Relaxed crystal structures

La3Si3Cl2 (C2/m), relaxed in r2SCAN+rVV10:
{"group": "C2/m", "cell": {"a": 18.078, "b": 4.248, "c": 10.62, "beta": 97.96}, "sites": [["La", "4i", 0.0359, 0, 0.3305], ["La", "4i", 0.1167, 0, 0.9909], ["La", "4i", 0.1806, 0, 0.6483], ["Si", "4i", 0.4116, 0, 0.2229], ["Si", "4i", 0.4356, 0, 0.4491], ["Si", "4i", 0.4814, 0, 0.8886], ["Cl", "4i", 0.2032, 0, 0.3723], ["Cl", "4i", 0.2735, 0, 0.892]]}

Y3Si3Cl2 (C2/m), relaxed in r2SCAN+rVV10:
{"group": "C2/m", "cell": {"a": 17.181, "b": 4.016, "c": 10.162, "beta": 98.63}, "sites": [["Y", "4i", 0.0317, 0, 0.331], ["Y", "4i", 0.1152, 0, 0.9885], ["Y", "4i", 0.1822, 0, 0.6479], ["Si", "4i", 0.4065, 0, 0.2218], ["Si", "4i", 0.4317, 0, 0.4546], ["Si", "4i", 0.4775, 0, 0.8839], ["Cl", "4i", 0.2012, 0, 0.3742], ["Cl", "4i", 0.2754, 0, 0.8908]]}

Y3Pd2Si3 (Cmcm), relaxed in r2SCAN+rVV10:
{"group": "Cmcm", "cell": {"a": 4.245, "b": 10.379, "c": 14.128}, "sites": [["Y", "8f", 0, 0.41, 0.1099], ["Y", "4c", 0, 0.1325, 0.25], ["Pd", "8f", 0, 0.2979, 0.5959], ["Si", "8f", 0, 0.1056, 0.0392], ["Si", "4c", 0, 0.8369, 0.25]]}

Cs2Pd3Si3 (P-62m), relaxed in PBEsol:
{"group": "P-62m", "cell": {"a": 6.466, "c": 6.068}, "sites": [["Cs", "2d", "1/3", "2/3", 0.5], ["Pd", "3f", 0.4238, 0, 0], ["Si", "3f", 0.7866, 0, 0]]}

Cs2Pd3Si3 (C2), relaxed in r2SCAN+rVV10:
{"group": "C2", "cell": {"a": 13.363, "b": 4.647, "c": 8.421, "beta": 128.2}, "sites": [["Cs", "4c", 0.1561, 0, 0.5463], ["Pd", "2a", 0, 0.7351, 0], ["Pd", "4c", 0.1794, 1.0114, 0.9875], ["Si", "2a", 0, 0.228, 0], ["Si", "4c", 0.107, 0.5041, 0.8887]]}

La3Si3F2 (Cmcm), relaxed in r2SCAN+rVV10:
{"group": "Cmcm", "cell": {"a": 4.227, "b": 39.595, "c": 3.97}, "sites": [["La", "4c", 0, 0.0482, 0.25], ["La", "4c", 0, 0.3728, 0.25], ["La", "4c", 0, 0.7192, 0.25], ["Si", "4c", 0, 0.4837, 0.25], ["Si", "4c", 0, 0.1597, 0.25], ["Si", "4c", 0, 0.8062, 0.25], ["F", "4c", 0, 0.9107, 0.25], ["F", "4c", 0, 0.5864, 0.25]]}

La3Si3F2 (Cmcm), relaxed in PBEsol:
{"group": "Cmcm", "cell": {"a": 4.159, "b": 39.43, "c": 3.939}, "sites": [["La", "4c", 0, 0.0483, 0.25], ["La", "4c", 0, 0.3721, 0.25], ["La", "4c", 0, 0.7194, 0.25], ["Si", "4c", 0, 0.4836, 0.25], ["Si", "4c", 0, 0.1601, 0.25], ["Si", "4c", 0, 0.8052, 0.25], ["F", "4c", 0, 0.9109, 0.25], ["F", "4c", 0, 0.5871, 0.25]]}

Y3Si3F2 (Cmcm), relaxed in r2SCAN+rVV10:
{"group": "Cmcm", "cell": {"a": 4.02, "b": 37.394, "c": 3.775}, "sites": [["Y", "4c", 0, 0.0485, 0.25], ["Y", "4c", 0, 0.3715, 0.25], ["Y", "4c", 0, 0.7191, 0.25], ["Si", "4c", 0, 0.482, 0.25], ["Si", "4c", 0, 0.1601, 0.25], ["Si", "4c", 0, 0.8006, 0.25], ["F", "4c", 0, 0.9101, 0.25], ["F", "4c", 0, 0.5873, 0.25]]}

Ac3Si3F2 (Cmcm), relaxed in r2SCAN+rVV10:
{"group": "Cmcm", "cell": {"a": 4.393, "b": 40.723, "c": 4.099}, "sites": [["Ac", "4c", 0, 0.0476, 0.25], ["Ac", "4c", 0, 0.3737, 0.25], ["Ac", "4c", 0, 0.7182, 0.25], ["Si", "4c", 0, 0.4843, 0.25], ["Si", "4c", 0, 0.1589, 0.25], ["Si", "4c", 0, 0.8085, 0.25], ["F", "4c", 0, 0.9111, 0.25], ["F", "4c", 0, 0.5855, 0.25]]}

La3Si3H2 (Cmcm), relaxed in r2SCAN+rVV10:
{"group": "Cmcm", "cell": {"a": 4.373, "b": 35.869, "c": 4.037}, "sites": [["La", "4c", 0, 0.0496, 0.25], ["La", "4c", 0, 0.3804, 0.25], ["La", "4c", 0, 0.7161, 0.25], ["Si", "4c", 0, 0.4815, 0.25], ["Si", "4c", 0, 0.1521, 0.25], ["Si", "4c", 0, 0.8094, 0.25], ["H", "4c", 0, 0.9122, 0.25], ["H", "4c", 0, 0.5824, 0.25]]}

Sr3Si3H2 (Cmcm), relaxed in PBEsol:
{"group": "Cmcm", "cell": {"a": 4.527, "b": 37.148, "c": 3.974}, "sites": [["Sr", "4c", 0, 0.0537, 0.25], ["Sr", "4c", 0, 0.3824, 0.25], ["Sr", "4c", 0, 0.7152, 0.25], ["Si", "4c", 0, 0.4832, 0.25], ["Si", "4c", 0, 0.1538, 0.25], ["Si", "4c", 0, 0.8089, 0.25], ["H", "4c", 0, 0.9113, 0.25], ["H", "4c", 0, 0.5812, 0.25]]}

Sc3Si3H2 (Cmcm), relaxed in PBEsol:
{"group": "Cmcm", "cell": {"a": 3.779, "b": 30.515, "c": 3.7}, "sites": [["Sc", "4c", 0, 0.0512, 0.25], ["Sc", "4c", 0, 0.3823, 0.25], ["Sc", "4c", 0, 0.7145, 0.25], ["Si", "4c", 0, 0.4768, 0.25], ["Si", "4c", 0, 0.147, 0.25], ["Si", "4c", 0, 0.804, 0.25], ["H", "4c", 0, 0.9124, 0.25], ["H", "4c", 0, 0.5825, 0.25]]}

Ba3Si3F2 (Cmcm), relaxed in r2SCAN:
{"group": "Cmcm", "cell": {"a": 4.649, "b": 44.722, "c": 4.045}, "sites": [["Ba", "4c", 0, 0.0539, 0.25], ["Ba", "4c", 0, 0.3787, 0.25], ["Ba", "4c", 0, 0.7166, 0.25], ["Si", "4c", 0, 0.4867, 0.25], ["Si", "4c", 0, 0.1617, 0.25], ["Si", "4c", 0, 0.8091, 0.25], ["F", "4c", 0, 0.91, 0.25], ["F", "4c", 0, 0.5849, 0.25]]}

Th3Si3Br2 (C2/m), relaxed in r2SCAN+rVV10:
{"group": "C2/m", "cell": {"a": 18.437, "b": 4.102, "c": 10.731, "beta": 98.34}, "sites": [["Th", "4i", 0.0271, 0, 0.3259], ["Th", "4i", 0.1054, 0, 0.988], ["Th", "4i", 0.1711, 0, 0.646], ["Si", "4i", 0.4058, 0, 0.2211], ["Si", "4i", 0.4351, 0, 0.4584], ["Si", "4i", 0.4825, 0, 0.886], ["Br", "4i", 0.2006, 0, 0.3706], ["Br", "4i", 0.276, 0, 0.8893]]}

La3Si3F2 (Amm2), relaxed in r2SCAN+rVV10:
{"group": "Amm2", "cell": {"a": 4.114, "b": 4.04, "c": 39.872}, "sites": [["La", "2a", 0, 0, 0.9518], ["La", "2a", 0, 0, 0.5484], ["La", "2b", 0.5, 0, 0.1273], ["La", "2b", 0.5, 0, 0.7194], ["La", "2a", 0, 0, 0.2804], ["La", "2b", 0.5, 0, 0.3729], ["Si", "2b", 0.5, 0, 0.4845], ["Si", "2b", 0.5, 0, 0.0157], ["Si", "2a", 0, 0, 0.66], ["Si", "2a", 0, 0, 0.193], ["Si", "2b", 0.5, 0, 0.8077], ["Si", "2a", 0, 0, 0.8396], ["F", "2a", 0, 0, 0.0889], ["F", "2b", 0.5, 0, 0.5868], ["F", "2a", 0, 0, 0.4117], ["F", "2b", 0.5, 0, 0.9129]]}

Y3Rh2Si3 (Cmcm), relaxed in r2SCAN+rVV10:
{"group": "Cmcm", "cell": {"a": 4.167, "b": 10.622, "c": 13.708}, "sites": [["Y", "8f", 0, 0.4204, 0.1138], ["Y", "4c", 0, 0.144, 0.25], ["Rh", "8f", 0, 0.2854, 0.5795], ["Si", "8f", 0, 0.1114, 0.0396], ["Si", "4c", 0, 0.8359, 0.25]]}
